Relaxed surfaces of CaZr2N3 (P-3m1)

Miller indices refer to the conventional cell with roughly a = 3.3 Å, c = 8.1 Å. A slab's termination, or an adsorbate's site, needn't be the most stable one. Unless it was free, the lattice is the bulk crystal's, which may come from another functional.

A (10-12) slab (5 Ca, 15 N and 10 Zr atoms), relaxed in r2SCAN:
30
Lattice="3.2804 0 0 0 10.0175 0 0 0 24.627" pbc="T T F"
N 1.64 4.875 7.569
Ca 0 6.822 7.557
N 1.64 1.771 7.695
Zr 0 3.476 7.741
N 1.64 8.705 7.737
Zr 0 0.162 7.816
N 0 3.357 9.829
N 0 0.187 9.939
Zr 1.64 1.816 10.017
Ca 1.64 5.232 9.996
N 0 7.028 10.044
Zr 1.64 8.519 10.021
N 1.64 1.744 12.208
Zr 0 0.192 12.281
Ca 0 3.572 12.314
Zr 0 6.952 12.346
N 1.64 8.581 12.314
N 1.64 5.4 12.419
N 0 0.116 14.583
Ca 1.64 1.913 14.631
Zr 1.64 5.328 14.61
Zr 1.64 8.642 14.606
N 0 6.957 14.688
N 0 3.787 14.798
Zr 0 6.983 16.811
Zr 0 3.668 16.886
N 1.64 5.373 16.932
N 1.64 8.457 16.89
Ca 0 0.322 17.07
N 1.64 2.269 17.058

A (10-13) slab (12 Ca, 36 N and 24 Zr atoms), relaxed in r2SCAN:
72
Lattice="6.5609 0 0 1.6402 11.8619 0 0 0 26.8757" pbc="T T F"
Ca 6.561 0.433 7.404
N 5.001 1.975 8.03
N 1.567 1.971 8.051
Zr 3.288 3.232 8.337
Zr 6.562 3.404 8.401
N 1.646 4.931 8.58
N 4.915 4.92 8.59
Zr 3.277 6.532 8.946
Zr 6.565 6.57 8.969
N 1.644 7.943 9.08
N 4.919 7.943 9.074
Ca 3.298 9.794 9.404
Ca 6.543 9.813 9.413
N 1.646 11.598 9.793
N 4.917 11.589 10.015
Zr 1.674 1.196 10.124
Zr 4.893 1.217 10.131
N 3.279 2.877 10.445
N 6.561 2.892 10.474
Zr 1.66 4.472 10.855
Zr 4.905 4.478 10.857
N 3.282 6.011 10.979
N 6.561 6.023 10.995
Ca 1.636 7.828 11.51
Ca 4.925 7.821 11.51
N 3.278 9.579 11.937
N 6.563 9.59 11.903
Zr 4.927 11.046 12.141
Zr 1.633 11.077 12.127
N 1.627 0.817 12.441
N 4.937 0.809 12.445
Zr 3.284 2.412 12.712
Zr 6.563 2.431 12.757
N 1.629 3.95 12.977
N 4.933 3.95 12.975
Ca 3.277 5.736 13.445
Ca 6.564 5.741 13.431
N 1.651 7.527 13.898
N 4.908 7.526 13.901
Zr 3.278 9.045 14.118
Zr 6.557 9.064 14.163
N 1.654 10.659 14.434
N 4.905 10.668 14.431
Zr 1.647 0.399 14.749
Zr 4.914 0.431 14.734
N 6.563 1.897 14.938
N 3.278 1.887 14.972
Ca 1.645 3.648 15.366
Ca 4.917 3.656 15.365
N 3.28 5.454 15.881
N 6.56 5.465 15.896
Zr 1.62 7.005 16.021
Zr 4.936 6.998 16.018
N 3.28 8.584 16.402
N 6.562 8.6 16.431
Zr 4.949 10.26 16.744
Zr 1.606 10.28 16.752
N 6.565 11.75 16.861
N 3.275 11.74 17.082
Ca 3.298 1.664 17.463
Ca 6.543 1.683 17.471
N 1.636 3.533 17.795
N 4.922 3.534 17.802
Zr 3.277 4.907 17.907
Zr 6.564 4.944 17.93
N 1.635 6.546 18.296
N 4.926 6.557 18.286
Zr 3.279 8.073 18.475
Zr 6.553 8.245 18.539
N 1.714 9.506 18.825
N 4.84 9.502 18.845
Ca 3.28 11.043 19.471

A (0001) slab (4 Ca, 12 N and 8 Zr atoms), relaxed in r2SCAN:
24
Lattice="3.2804 0 0 0 5.6819 0 0 0 31.5205" pbc="T T F"
Ca 0 5.572 7.657
N 1.64 0.858 9.077
N 0 3.859 9.252
Zr 0 1.934 10.171
Zr 1.64 4.71 10.31
N 1.64 2.818 11.622
N 0 0.03 11.66
Zr 1.64 0.95 12.976
Zr 0 3.775 12.997
N 0 1.896 14.163
N 1.64 4.731 14.165
Ca 1.64 2.842 15.767
Ca 0 5.681 15.754
N 1.64 0.945 17.358
N 0 3.792 17.355
Zr 0 1.89 18.545
Zr 1.64 4.748 18.524
N 0 0.023 19.898
N 1.64 2.811 19.86
Zr 0 3.813 21.211
Zr 1.64 0.907 21.349
N 1.64 4.664 22.268
N 0 1.983 22.443
Ca 1.64 2.951 23.863
